Relaxed point defects in MgF2 (Pbcn)

Each is one defect in a periodic cell, named by the atoms that it adds and removes. Nearby atoms may have rearranged, and its site needn't be the most stable one. Unless it was free, the lattice is the bulk crystal's, which may come from another functional.

One interstitial Cu atom (CuF64Mg32, charge +3, atomic moments summing to 1.9 μB), loosely relaxed in r2SCAN:
97
Lattice="9.1637 -5.5541 0 9.1637 5.5541 0 0 -5.5541 10.0897" pbc="T T T"
F 5.804 -3.355 0.4
F 10.394 -3.373 0.441
F 1.081 -0.575 0.449
F 5.641 -0.56 0.366
F 10.177 -0.577 0.399
F 14.796 -0.576 0.405
F 5.786 2.23 0.444
F 10.349 2.208 0.468
Mg 6.869 -1.829 1.192
Mg 11.423 -1.827 1.221
Mg 4.56 0.92 1.242
Mg 9.12 0.905 1.246
Mg 13.733 0.929 1.23
Mg 9.181 -4.65 1.287
Mg 2.264 -1.862 1.302
Mg 16.038 -1.807 1.292
F 7.944 -3.328 2.031
F 12.507 -3.337 2.065
F 3.483 -0.564 2.099
F 8.048 -0.57 2.092
F 12.671 -0.573 2.051
F 7.904 2.193 2.071
F 12.5 2.179 2.092
F 17.267 -0.563 2.168
F 5.616 -4.873 2.947
F 5.784 -2.087 2.882
F 10.391 -2.058 2.903
F 10.156 0.663 2.917
F 10.163 -4.857 3.026
F 1.254 -2.109 2.978
F 15.003 -2.089 2.96
F 5.534 0.68 2.97
Mg 6.868 -3.536 3.594
Mg 11.445 -3.52 3.676
Mg 4.512 -0.871 3.736
Mg 13.706 -0.865 3.668
Mg 9.113 -0.84 3.747
Mg 6.878 1.895 3.707
Mg 11.427 1.88 3.711
Mg 9.168 -6.435 3.8
F 7.839 -2.126 4.617
F 12.552 -2.1 4.644
F 17.083 -2.146 4.648
F 12.685 0.595 4.588
F 7.977 -4.883 4.669
F 3.387 -2.224 4.653
F 8.051 0.627 4.658
F 12.51 -4.899 4.762
F 1.267 -3.53 5.429
F 14.952 -3.451 5.38
F 10.435 -3.356 5.379
F 5.547 -0.681 5.433
F 10.182 -0.648 5.418
F 10.251 -6.336 5.463
F 5.881 -3.579 5.515
F 5.793 -6.139 5.561
Cu 7.068 -4.877 6.284
Mg 11.059 -4.864 6.312
Mg 4.296 -4.706 6.294
Mg 13.851 -4.697 6.293
Mg 16.046 -2.183 6.303
Mg 2.262 -2.113 6.285
Mg 11.401 -1.853 6.279
Mg 6.896 -1.745 6.301
Mg 9.175 0.817 6.302
F 8.001 -6.255 7.081
F 12.523 -6.136 7.056
F 12.38 -3.55 7.09
F 7.878 -3.447 7.134
F 17.086 -3.52 7.183
F 3.342 -3.405 7.228
F 8.158 -0.658 7.196
F 12.74 -0.707 7.155
F 5.806 -4.859 7.773
F 5.783 -7.739 7.936
F 10.353 -7.69 7.945
F 5.808 -2.112 7.935
F 1.104 -4.92 7.961
F 10.273 -4.913 8.033
F 14.791 -4.943 7.958
F 10.42 -2.124 7.986
Mg 9.173 -6.382 8.826
Mg 4.566 -6.5 8.872
Mg 13.721 -6.403 8.851
Mg 16.047 -3.678 8.879
Mg 2.245 -3.628 8.89
Mg 9.218 -0.821 8.872
Mg 11.403 -3.58 8.955
Mg 6.87 -3.494 8.961
F 7.887 -7.631 9.595
F 12.459 -7.64 9.635
F 3.618 -4.871 9.569
F 8.087 -4.859 9.605
F 12.691 -4.87 9.635
F 17.309 -4.89 9.701
F 7.93 -2.052 9.696
F 12.481 -2.124 9.714

One interstitial Cu atom (CuF64Mg32, charge -1), loosely relaxed in r2SCAN:
97
Lattice="9.1637 -5.5541 0 9.1637 5.5541 0 0 -5.5541 10.0897" pbc="T T T"
F 5.824 -3.459 0.351
F 10.42 -3.426 0.413
F 5.632 -0.651 0.401
F 1.049 -0.646 0.444
F 10.244 -0.637 0.405
F 14.793 -0.649 0.416
F 10.38 2.152 0.404
F 5.795 2.127 0.456
Mg 6.841 -1.941 1.249
Mg 11.495 -1.908 1.235
Mg 9.162 0.876 1.232
Mg 9.169 -4.68 1.275
Mg 2.283 -1.925 1.29
Mg 16.018 -1.911 1.277
Mg 4.574 0.826 1.281
Mg 13.759 0.888 1.284
F 8.119 -0.638 1.99
F 7.901 -3.431 2.095
F 12.519 -3.433 2.094
F 3.52 -0.655 2.11
F 12.729 -0.654 2.104
F 17.277 -0.657 2.092
F 7.916 2.132 2.1
F 12.421 2.067 2.1
F 5.546 -2.333 2.691
F 10.451 -2.107 2.85
F 5.673 -4.967 2.93
F 1.222 -2.151 2.947
F 14.973 -2.17 2.947
F 5.706 0.562 2.901
F 10.183 0.647 2.911
F 10.197 -4.922 2.955
Mg 9.102 -0.858 3.711
Mg 9.136 -6.451 3.776
Mg 11.461 -3.655 3.789
Mg 6.861 -3.629 3.783
Mg 4.658 -0.944 3.774
Mg 13.759 -0.871 3.788
Mg 6.866 1.878 3.784
Mg 11.428 1.88 3.812
F 7.241 -1.705 4.176
F 12.819 -4.924 4.492
F 8.017 -5.04 4.623
F 17.054 -2.163 4.612
F 3.337 -2.143 4.628
F 12.524 -2.136 4.628
F 8.164 0.696 4.635
F 12.765 0.676 4.604
F 10.148 -6.307 5.46
F 5.617 -6.225 5.486
F 1.234 -3.372 5.477
F 5.818 -3.428 5.473
F 14.98 -3.438 5.462
Cu 9.157 -2.487 5.496
F 10.478 -0.373 5.482
F 5.503 -0.644 5.574
F 10.936 -3.902 5.688
Mg 6.874 -7.492 6.3
Mg 11.457 -7.466 6.311
Mg 9.167 -4.795 6.334
Mg 4.594 -4.691 6.318
Mg 13.662 -4.656 6.288
Mg 6.839 -1.872 6.291
Mg 11.513 -1.901 6.33
Mg 9.197 0.866 6.319
F 17.098 -3.426 7.145
F 8.123 -6.266 7.181
F 12.618 -6.148 7.183
F 3.346 -3.415 7.151
F 8.057 -0.567 7.237
F 12.712 -0.617 7.177
F 7.839 -3.563 7.276
F 12.661 -3.306 7.304
F 5.862 -7.677 7.995
F 10.413 -7.702 8.003
F 1.043 -4.906 8.029
F 5.596 -4.918 8.017
F 10.203 -4.939 8.048
F 14.773 -4.907 7.973
F 5.801 -2.132 8.001
F 10.461 -2.108 8.053
Mg 4.578 -6.453 8.837
Mg 13.742 -6.393 8.822
Mg 2.304 -3.654 8.832
Mg 16.048 -3.672 8.802
Mg 11.467 -3.65 8.848
Mg 9.159 -6.448 8.862
Mg 6.82 -3.661 8.884
Mg 9.159 -0.876 8.857
F 7.934 -7.728 9.682
F 12.526 -7.695 9.655
F 3.526 -4.925 9.687
F 8.09 -4.933 9.686
F 12.691 -4.919 9.704
F 17.279 -4.917 9.7
F 7.904 -2.144 9.699
F 12.52 -2.142 9.736

One interstitial Cu atom (CuF64Mg32, atomic moments summing to 0.6 μB), relaxed in r2SCAN:
97
Lattice="9.1637 -5.5541 0 9.1637 5.5541 0 0 -5.5541 10.0897" pbc="T T T"
F 5.812 -3.44 0.395
F 10.402 -3.422 0.42
F 1.046 -0.643 0.429
F 5.638 -0.645 0.418
F 10.218 -0.644 0.423
F 14.782 -0.646 0.416
F 5.806 2.133 0.449
F 10.393 2.147 0.401
Mg 9.156 0.889 1.23
Mg 9.158 -4.687 1.264
Mg 2.286 -1.916 1.264
Mg 6.859 -1.928 1.255
Mg 11.463 -1.912 1.251
Mg 16.023 -1.903 1.266
Mg 4.581 0.847 1.267
Mg 13.735 0.869 1.263
F 8.111 -0.626 2.046
F 7.905 -3.431 2.099
F 12.517 -3.421 2.084
F 3.516 -0.64 2.099
F 12.693 -0.648 2.107
F 17.269 -0.645 2.101
F 7.92 2.143 2.1
F 12.481 2.117 2.101
F 5.696 -2.215 2.834
F 5.634 -4.947 2.92
F 10.207 -4.921 2.936
F 1.237 -2.141 2.935
F 10.423 -2.134 2.926
F 14.977 -2.149 2.939
F 5.662 0.605 2.922
F 10.219 0.668 2.891
Mg 11.496 -3.678 3.747
Mg 9.171 -0.799 3.701
Mg 9.151 -6.441 3.768
Mg 6.826 -3.66 3.756
Mg 4.587 -0.897 3.758
Mg 13.751 -0.87 3.777
Mg 6.866 1.901 3.775
Mg 11.456 1.907 3.791
F 7.597 -1.928 4.376
F 8.087 -4.935 4.622
F 12.757 -4.932 4.568
F 12.532 -2.151 4.62
F 3.342 -2.142 4.63
F 17.059 -2.137 4.621
F 8.152 0.678 4.619
F 12.73 0.653 4.619
F 10.387 -0.471 5.43
F 10.165 -6.302 5.461
F 5.627 -6.213 5.471
F 10.73 -3.78 5.549
F 1.244 -3.405 5.461
F 5.801 -3.425 5.458
F 14.98 -3.44 5.457
F 5.57 -0.642 5.475
Cu 9.167 -2.381 5.728
Mg 6.855 -7.499 6.306
Mg 11.46 -7.487 6.312
Mg 9.151 -4.839 6.338
Mg 4.591 -4.695 6.318
Mg 13.719 -4.693 6.296
Mg 6.737 -1.893 6.344
Mg 11.592 -1.906 6.331
Mg 9.175 0.89 6.312
F 8.104 -6.272 7.185
F 12.665 -6.19 7.157
F 7.819 -3.545 7.219
F 3.343 -3.431 7.156
F 12.597 -3.387 7.227
F 17.075 -3.436 7.152
F 8.055 -0.608 7.194
F 12.73 -0.625 7.18
F 5.825 -7.703 7.992
F 10.405 -7.71 7.993
F 1.036 -4.915 7.997
F 5.616 -4.926 8.009
F 10.206 -4.945 8.019
F 14.784 -4.937 7.976
F 5.773 -2.155 8.022
F 10.47 -2.105 8.03
Mg 13.717 -6.413 8.84
Mg 2.293 -3.661 8.836
Mg 11.46 -3.657 8.839
Mg 16.028 -3.669 8.824
Mg 9.16 -6.46 8.861
Mg 4.593 -6.44 8.852
Mg 6.83 -3.672 8.885
Mg 9.161 -0.871 8.85
F 7.921 -7.722 9.683
F 12.498 -7.697 9.669
F 3.53 -4.925 9.683
F 8.1 -4.935 9.677
F 12.68 -4.924 9.686
F 17.269 -4.924 9.686
F 7.908 -2.148 9.677
F 12.521 -2.148 9.702

One interstitial Cu atom (CuF64Mg32, charge +2, atomic moments summing to 1 μB), loosely relaxed in r2SCAN:
97
Lattice="9.1637 -5.5541 0 9.1637 5.5541 0 0 -5.5541 10.0897" pbc="T T T"
F 5.804 -3.37 0.403
F 10.39 -3.37 0.431
F 1.079 -0.586 0.409
F 5.625 -0.571 0.406
F 10.179 -0.584 0.394
F 14.773 -0.588 0.41
F 5.768 2.215 0.459
F 10.355 2.21 0.459
Mg 6.868 -1.845 1.197
Mg 11.428 -1.827 1.227
Mg 9.121 0.903 1.24
Mg 13.729 0.916 1.243
Mg 9.18 -4.661 1.263
Mg 2.269 -1.854 1.292
Mg 16.022 -1.828 1.281
Mg 4.552 0.912 1.262
F 7.945 -3.339 2.018
F 12.501 -3.34 2.07
F 3.491 -0.577 2.124
F 8.054 -0.582 2.089
F 12.675 -0.584 2.093
F 17.301 -0.61 2.088
F 7.896 2.175 2.073
F 12.499 2.178 2.087
F 5.608 -4.863 2.931
F 5.805 -2.095 2.897
F 10.38 -2.064 2.901
F 10.165 0.659 2.912
F 10.219 -4.878 2.963
F 1.254 -2.118 2.965
F 14.998 -2.086 2.957
F 5.533 0.683 2.991
Mg 6.89 -3.566 3.611
Mg 11.438 -3.524 3.677
Mg 9.108 -0.838 3.75
Mg 13.743 -0.841 3.739
Mg 6.878 1.914 3.72
Mg 11.438 1.876 3.719
Mg 9.16 -6.426 3.77
Mg 4.536 -0.882 3.753
F 7.997 -4.959 4.439
F 3.382 -2.207 4.643
F 17.087 -2.153 4.639
F 7.866 -2.129 4.625
F 12.526 -2.098 4.634
F 8.049 0.633 4.639
F 12.698 0.63 4.629
F 12.524 -4.892 4.768
F 10.274 -6.338 5.442
F 1.247 -3.519 5.416
F 10.429 -3.367 5.382
F 14.957 -3.438 5.391
F 10.163 -0.639 5.423
F 5.707 -6.174 5.519
F 5.968 -3.572 5.527
F 5.564 -0.685 5.451
Cu 7.29 -4.823 6.247
Mg 11.066 -4.874 6.313
Mg 4.437 -4.739 6.326
Mg 13.868 -4.693 6.294
Mg 2.275 -2.133 6.281
Mg 16.016 -2.091 6.292
Mg 6.894 -1.805 6.334
Mg 11.399 -1.834 6.273
Mg 9.145 0.843 6.297
F 8.063 -6.275 7.101
F 12.524 -6.139 7.056
F 12.382 -3.551 7.086
F 3.341 -3.452 7.201
F 17.055 -3.482 7.158
F 12.708 -0.698 7.163
F 8.115 -0.613 7.183
F 7.869 -3.318 7.285
F 5.77 -7.734 7.946
F 10.372 -7.691 7.945
F 5.692 -4.893 7.91
F 5.742 -2.099 7.949
F 1.067 -4.909 7.958
F 10.288 -4.907 8.04
F 14.771 -4.929 7.975
F 10.422 -2.112 7.979
Mg 9.162 -6.38 8.811
Mg 4.591 -6.426 8.853
Mg 13.704 -6.394 8.853
Mg 16.036 -3.656 8.86
Mg 2.247 -3.64 8.875
Mg 11.416 -3.555 8.947
Mg 6.816 -3.539 8.941
Mg 9.175 -0.839 8.851
F 7.887 -7.635 9.603
F 12.452 -7.641 9.637
F 3.56 -4.879 9.637
F 8.083 -4.869 9.628
F 12.677 -4.866 9.648
F 17.293 -4.884 9.679
F 7.889 -2.062 9.695
F 12.502 -2.1 9.702

One interstitial Cu atom (CuF128Mg64, charge +1), relaxed in r2SCAN:
193
Lattice="-9.1637 0 -10.0897 -9.1637 0 10.0897 -9.1637 11.1081 0" pbc="T T T"
Mg -9.156 0.872 -8.832
Mg -11.45 3.647 -8.838
Mg -13.743 6.428 -8.83
Mg -16.038 9.207 -8.829
F -10.392 2.148 -7.989
F -14.801 4.916 -8.004
F -14.989 7.693 -7.981
F -19.382 10.483 -7.982
F -8.115 0.642 -7.154
F -12.503 3.414 -7.157
F -17.093 8.981 -7.159
F -12.697 6.192 -7.115
Mg -13.789 4.648 -6.356
Mg -11.448 1.889 -6.344
Mg -16.069 7.479 -6.324
Mg -18.336 10.246 -6.313
F -5.644 0.637 -5.454
F -10.208 0.655 -5.459
F -15.002 3.406 -5.459
F -10.424 3.443 -5.453
F -14.839 6.172 -5.498
F -10.142 6.259 -5.482
F -19.567 8.973 -5.464
F -14.987 8.956 -5.448
F -12.499 2.062 -4.657
F -7.926 2.132 -4.627
F -12.807 4.771 -4.614
F -17.275 4.908 -4.628
F -17.081 7.685 -4.624
F -12.576 7.693 -4.644
F -21.868 10.45 -4.626
F -17.279 10.466 -4.645
Mg -13.763 0.838 -3.783
Mg -9.145 0.838 -3.784
Mg -4.582 0.867 -3.786
Mg -11.453 3.447 -3.778
Mg -16.067 3.612 -3.787
Mg -6.844 3.612 -3.78
Cu -11.459 6.069 -3.835
Mg -18.335 6.416 -3.783
Mg -13.998 6.44 -3.791
Mg -8.914 6.435 -3.766
Mg -20.618 9.189 -3.784
Mg -16.065 9.222 -3.776
Mg -11.459 9.265 -3.784
F -14.981 2.135 -2.941
F -10.401 2.068 -2.904
F -5.817 2.12 -2.931
F -10.115 4.793 -2.947
F -19.375 4.905 -2.938
F -14.843 4.906 -2.919
F -19.573 7.681 -2.939
F -15.037 7.733 -2.901
F -10.352 7.669 -2.934
F -23.96 10.465 -2.924
F -19.368 10.45 -2.941
F -14.795 10.464 -2.94
F -8.104 0.628 -2.107
F -3.524 0.625 -2.115
F -12.699 0.653 -2.109
F -17.091 3.406 -2.106
F -12.489 3.433 -2.111
F -7.911 3.406 -2.108
F -17.277 6.196 -2.104
F -12.754 6.247 -2.11
F -8.064 6.168 -2.065
F -21.671 8.971 -2.104
F -17.107 8.981 -2.099
F -12.485 8.962 -2.122
Mg -16.037 1.902 -1.26
Mg -6.867 1.896 -1.257
Mg -18.329 4.681 -1.262
Mg -20.618 7.457 -1.261
Mg -22.902 10.246 -1.256
Mg -18.334 10.243 -1.254
Mg -13.752 10.24 -1.263
Mg -11.462 1.887 -1.221
Mg -9.123 4.649 -1.211
Mg -13.771 4.667 -1.245
Mg -16.075 7.478 -1.229
Mg -11.454 7.507 -1.198
F -14.795 0.642 -0.416
F -10.218 0.632 -0.399
F -5.628 0.637 -0.415
F -1.04 0.642 -0.418
F -19.569 3.417 -0.417
F -14.988 3.408 -0.413
F -10.406 3.412 -0.41
F -5.825 3.414 -0.414
F -19.374 6.192 -0.412
F -14.799 6.2 -0.426
F -10.21 6.19 -0.449
F -5.622 6.199 -0.412
F -24.146 8.982 -0.41
F -19.572 8.972 -0.424
F -14.993 8.977 -0.415
F -10.401 8.983 -0.406
F -17.085 2.135 0.412
F -12.518 2.148 0.423
F -7.927 2.137 0.412
F -3.334 2.133 0.415
F -21.858 4.917 0.425
F -17.279 4.911 0.42
F -12.689 4.923 0.394
F -8.109 4.914 0.439
F -21.666 7.696 0.424
F -17.096 7.699 0.435
F -12.51 7.702 0.428
F -7.921 7.693 0.414
F -26.438 10.469 0.414
F -21.857 10.485 0.411
F -17.281 10.471 0.419
F -12.696 10.463 0.406
Mg -20.614 9.223 1.235
Mg -13.755 0.873 1.263
Mg -9.164 0.868 1.268
Mg -4.581 0.867 1.256
Mg -16.036 3.638 1.26
Mg -11.46 3.648 1.27
Mg -6.873 3.632 1.262
Mg -18.324 6.419 1.26
Mg -13.748 6.419 1.26
Mg -9.166 6.427 1.264
Mg -16.037 9.215 1.262
Mg -11.458 9.219 1.281
F -14.989 2.135 2.109
F -10.411 2.134 2.108
F -5.818 2.138 2.112
F -19.383 4.922 2.125
F -14.792 4.91 2.098
F -10.216 4.917 2.099
F -19.563 7.705 2.088
F -14.977 7.699 2.087
F -10.407 7.695 2.099
F -23.966 10.47 2.107
F -19.378 10.465 2.116
F -14.793 10.472 2.106
F -12.708 0.644 2.939
F -8.117 0.637 2.938
F -3.526 0.632 2.923
F -17.084 3.408 2.934
F -12.504 3.418 2.938
F -7.92 3.414 2.938
F -17.266 6.195 2.94
F -12.699 6.192 2.933
F -8.123 6.199 2.936
F -21.674 8.99 2.92
F -17.083 8.975 2.938
F -12.501 8.972 2.943
Mg -20.621 7.52 3.709
Mg -16.036 1.902 3.78
Mg -11.459 1.905 3.786
Mg -6.878 1.896 3.78
Mg -18.298 4.667 3.763
Mg -13.745 4.681 3.784
Mg -9.167 4.682 3.781
Mg -16 7.477 3.751
Mg -11.456 7.458 3.783
Mg -22.93 10.25 3.778
Mg -18.322 10.24 3.785
Mg -13.737 10.242 3.777
F -10.223 0.624 4.637
F -5.637 0.631 4.629
F -14.984 3.407 4.627
F -10.403 3.412 4.629
F -14.797 6.195 4.626
F -10.212 6.193 4.626
F -19.593 8.966 4.643
F -14.968 8.979 4.622
F -17.237 4.902 5.443
F -17.039 7.727 5.426
F -21.871 10.464 5.448
F -12.507 2.13 5.461
F -7.93 2.117 5.454
F -12.699 4.906 5.461
F -12.501 7.681 5.46
F -17.282 10.46 5.462
Mg -9.166 0.865 6.308
Mg -11.455 3.64 6.306
Mg -13.739 6.416 6.305
Mg -16.011 9.219 6.298
F -14.994 7.683 7.147
F -10.405 2.128 7.151
F -14.801 4.909 7.151
F -19.369 10.457 7.163
F -8.103 0.633 7.976
F -12.506 3.413 7.985
F -12.698 6.193 7.986
F -17.09 8.953 7.969
Mg -11.452 1.904 8.826
Mg -13.744 4.682 8.832
Mg -16.004 7.479 8.848
Mg -18.309 10.247 8.833

One interstitial Li atom (F128LiMg64, charge +1), relaxed in r2SCAN:
193
Lattice="-9.1637 0 -10.0897 -9.1637 0 10.0897 -9.1637 11.1081 0" pbc="T T T"
Mg -9.163 0.88 -8.818
Mg -11.46 3.645 -8.83
Mg -13.746 6.412 -8.828
Mg -16.036 9.194 -8.834
F -10.403 2.143 -7.983
F -14.793 4.911 -7.98
F -14.987 7.691 -7.995
F -19.375 10.466 -7.994
F -8.116 0.639 -7.152
F -12.502 3.418 -7.152
F -12.696 6.196 -7.15
F -17.083 8.968 -7.159
Mg -11.449 1.911 -6.311
Mg -13.744 4.68 -6.309
Mg -16.037 7.458 -6.308
Mg -18.327 10.235 -6.308
F -10.215 0.638 -5.463
F -5.648 0.647 -5.466
F -14.977 3.41 -5.454
F -10.405 3.422 -5.456
F -14.798 6.185 -5.463
F -19.571 8.97 -5.463
F -14.982 8.969 -5.463
F -10.206 6.193 -5.449
F -12.504 2.133 -4.64
F -7.919 2.126 -4.628
F -17.277 4.898 -4.628
F -12.693 4.909 -4.629
F -17.084 7.68 -4.63
F -12.526 7.673 -4.632
F -21.869 10.455 -4.624
F -17.28 10.458 -4.63
Mg -13.723 0.882 -3.778
Mg -9.164 0.859 -3.783
Mg -4.604 0.883 -3.788
Mg -16.037 3.636 -3.784
Mg -11.467 3.624 -3.783
Mg -6.861 3.624 -3.782
Mg -9.163 6.281 -3.783
Mg -18.327 6.412 -3.784
Mg -13.773 6.391 -3.781
Mg -20.613 9.19 -3.782
Mg -16.043 9.19 -3.784
Mg -11.664 9.206 -3.772
F -10.367 7.708 -2.994
F -14.988 2.126 -2.939
F -10.408 2.127 -2.938
F -5.824 2.133 -2.927
F -19.378 4.898 -2.938
F -14.797 4.896 -2.93
F -10.221 4.881 -2.915
F -19.572 7.679 -2.937
F -14.983 7.683 -2.938
F -23.927 10.494 -2.909
F -19.376 10.458 -2.936
F -14.786 10.456 -2.943
F -12.679 0.646 -2.101
F -8.113 0.638 -2.102
F -3.516 0.61 -2.123
F -17.096 3.399 -2.115
F -12.505 3.412 -2.105
F -7.923 3.422 -2.111
F -17.277 6.187 -2.106
F -12.68 6.194 -2.123
F -8.123 6.194 -2.116
F -12.532 8.946 -2.077
F -21.673 8.97 -2.103
F -17.085 8.969 -2.103
Mg -16.032 1.908 -1.263
Mg -11.447 1.91 -1.253
Mg -6.88 1.911 -1.255
Mg -18.33 4.68 -1.261
Mg -13.742 4.681 -1.256
Mg -20.619 7.458 -1.259
Mg -16.04 7.458 -1.259
Mg -18.329 10.234 -1.258
Mg -9.157 4.663 -1.234
Mg -11.457 7.443 -1.245
Mg -13.771 10.245 -1.245
Mg -22.88 10.253 -1.237
F -24.187 8.988 -0.459
F -14.79 0.644 -0.416
F -10.211 0.639 -0.415
F -5.632 0.646 -0.414
F -1.054 0.641 -0.421
F -19.576 3.414 -0.417
F -14.988 3.416 -0.418
F -10.402 3.412 -0.402
F -5.826 3.418 -0.414
F -19.378 6.193 -0.412
F -14.786 6.196 -0.42
F -10.202 6.195 -0.426
F -5.632 6.196 -0.416
F -19.573 8.967 -0.407
F -14.994 8.971 -0.409
F -10.401 8.968 -0.442
F -17.087 2.129 0.406
F -12.502 2.135 0.419
F -7.925 2.145 0.416
F -3.344 2.132 0.416
F -21.862 4.909 0.414
F -17.282 4.91 0.418
F -12.691 4.914 0.415
F -8.104 4.92 0.42
F -21.67 7.692 0.428
F -17.089 7.688 0.424
F -12.497 7.685 0.417
F -7.936 7.702 0.384
F -26.437 10.47 0.416
F -21.858 10.464 0.434
F -17.281 10.466 0.428
F -12.697 10.464 0.415
Mg -9.164 0.881 1.25
Mg -13.746 0.878 1.262
Mg -4.582 0.87 1.262
Mg -16.035 3.643 1.255
Mg -11.457 3.642 1.268
Mg -6.867 3.647 1.264
Mg -18.331 6.421 1.259
Mg -13.745 6.42 1.261
Mg -9.161 6.421 1.265
Mg -20.62 9.194 1.268
Mg -16.038 9.195 1.263
Mg -11.453 9.196 1.26
F -14.989 2.136 2.105
F -10.405 2.129 2.117
F -5.819 2.134 2.107
F -19.388 4.92 2.105
F -14.801 4.915 2.107
F -10.21 4.909 2.106
F -19.558 7.701 2.14
F -14.994 7.685 2.106
F -10.403 7.688 2.1
F -23.962 10.464 2.089
F -19.382 10.471 2.106
F -14.795 10.465 2.109
F -12.701 0.643 2.938
F -8.109 0.642 2.942
F -3.533 0.646 2.938
F -17.09 3.412 2.925
F -12.504 3.417 2.942
F -7.914 3.415 2.942
F -17.29 6.196 2.95
F -12.705 6.196 2.943
F -8.113 6.193 2.935
F -12.498 8.971 2.933
F -21.633 8.987 2.984
F -17.09 8.969 2.964
Mg -18.33 10.269 3.734
Mg -16.045 1.911 3.777
Mg -11.461 1.908 3.785
Mg -6.853 1.914 3.778
Mg -18.334 4.663 3.758
Mg -13.751 4.682 3.78
Mg -9.163 4.68 3.785
Mg -20.623 7.441 3.787
Mg -16.035 7.444 3.769
Mg -11.453 7.458 3.783
Mg -13.722 10.245 3.769
Mg -22.94 10.253 3.759
F -10.197 0.623 4.642
F -5.646 0.612 4.646
F -14.987 3.414 4.629
F -10.396 3.399 4.638
F -14.811 6.194 4.646
F -10.215 6.188 4.629
F -14.961 8.947 4.601
F -19.525 8.983 4.748
F -17.271 4.88 5.439
F -21.894 10.495 5.431
F -12.503 2.126 5.462
F -7.908 2.102 5.453
F -12.696 4.896 5.454
F -17.124 7.708 5.515
F -12.511 7.684 5.462
F -17.296 10.359 5.501
Mg -9.165 0.904 6.307
Mg -11.455 3.637 6.307
Mg -13.72 6.392 6.305
Li -18.335 8.964 6.297
Mg -15.832 9.205 6.297
F -19.361 10.357 7.11
F -10.419 2.105 7.159
F -14.802 4.912 7.153
F -14.967 7.674 7.157
F -17.128 8.985 7.867
F -8.131 0.624 7.97
F -12.515 3.41 7.978
F -12.694 6.185 7.986
Mg -11.474 1.913 8.835
Mg -13.748 4.68 8.832
Mg -16.032 7.442 8.828
Mg -18.324 10.267 8.877

One interstitial B atom (BF64Mg32, charge +3), loosely relaxed in r2SCAN:
97
Lattice="9.1637 -5.5541 0 9.1637 5.5541 0 0 -5.5541 10.0897" pbc="T T T"
F 10.445 -3.399 0.339
F 14.764 -0.653 0.367
F 5.649 -0.62 0.412
F 10.445 2.148 0.404
F 1.057 -0.686 0.536
F 10.173 -0.647 0.457
F 5.801 2.151 0.454
F 5.994 -3.577 0.685
Mg 9.316 -4.647 1.207
Mg 2.378 -1.955 1.242
Mg 6.971 -1.728 1.237
Mg 13.604 0.746 1.22
Mg 9.18 0.947 1.24
Mg 11.396 -1.939 1.265
Mg 15.983 -1.883 1.266
Mg 4.548 0.888 1.271
F 8.244 -3.185 1.922
F 12.418 -3.456 2.111
F 3.565 -0.67 2.063
F 12.596 -0.71 2.112
F 12.577 2.12 2.085
F 7.992 2.288 2.138
F 7.89 -5.889 2.242
F 8.115 -0.489 2.182
Mg 6.855 -4.055 2.766
F 1.346 -2.196 2.889
F 14.951 -2.179 2.936
F 14.554 0.472 2.923
F 5.648 0.617 2.908
F 10.253 0.711 2.911
F 10.078 -4.936 3.012
F 6.026 -2.242 2.963
F 10.369 -2.112 3
Mg 9.236 -6.629 3.661
Mg 4.606 -0.925 3.682
Mg 11.378 -3.661 3.771
Mg 13.651 -1.007 3.816
Mg 9.267 -0.709 3.764
Mg 6.867 1.895 3.779
Mg 11.557 1.87 3.761
F 12.571 -4.972 4.543
F 7.76 -4.298 4.619
F 3.456 -2.211 4.603
F 17.061 -2.073 4.618
F 12.46 -2.247 4.698
F 12.66 0.545 4.678
F 8.097 0.619 4.731
F 7.625 -2.072 5.233
F 10.215 -6.271 5.345
F 5.51 -0.491 5.337
F 1.302 -3.416 5.411
F 5.638 -6.216 5.476
F 10.296 -3.457 5.469
F 14.972 -3.41 5.456
F 10.21 -0.643 5.467
F 5.872 -3.466 5.611
B 7.247 -3.374 5.571
Mg 11.535 -7.511 6.248
Mg 13.576 -4.581 6.16
Mg 6.867 -7.504 6.344
Mg 4.493 -4.828 6.347
Mg 11.393 -1.919 6.335
Mg 9.465 -4.893 6.408
Mg 9.301 0.935 6.371
Mg 6.629 -0.879 6.727
F 7.835 -3.665 6.835
F 8.192 -6.221 7.106
F 12.727 -6.191 7.091
F 3.416 -3.421 7.137
F 12.425 -3.435 7.141
F 17.101 -3.448 7.177
F 12.676 -0.719 7.199
F 8.321 -0.558 7.284
F 14.919 -5.04 7.837
F 10.452 -7.698 7.917
F 5.808 -7.774 8.032
F 1.172 -4.932 8.034
F 5.656 -4.94 7.962
F 10.351 -2.21 7.997
F 5.875 -2.121 7.972
F 10.303 -4.986 8.077
Mg 13.669 -6.456 8.818
Mg 2.368 -3.628 8.809
Mg 11.476 -3.63 8.848
Mg 9.204 -6.482 8.857
Mg 4.6 -6.442 8.851
Mg 6.798 -3.668 8.914
Mg 16.073 -3.667 8.891
Mg 9.275 -0.881 8.93
F 7.89 -7.662 9.638
F 8.128 -4.891 9.635
F 12.738 -4.903 9.589
F 12.503 -7.686 9.687
F 3.563 -4.917 9.663
F 17.327 -4.935 9.718
F 12.55 -2.167 9.667
F 7.91 -2.138 9.665
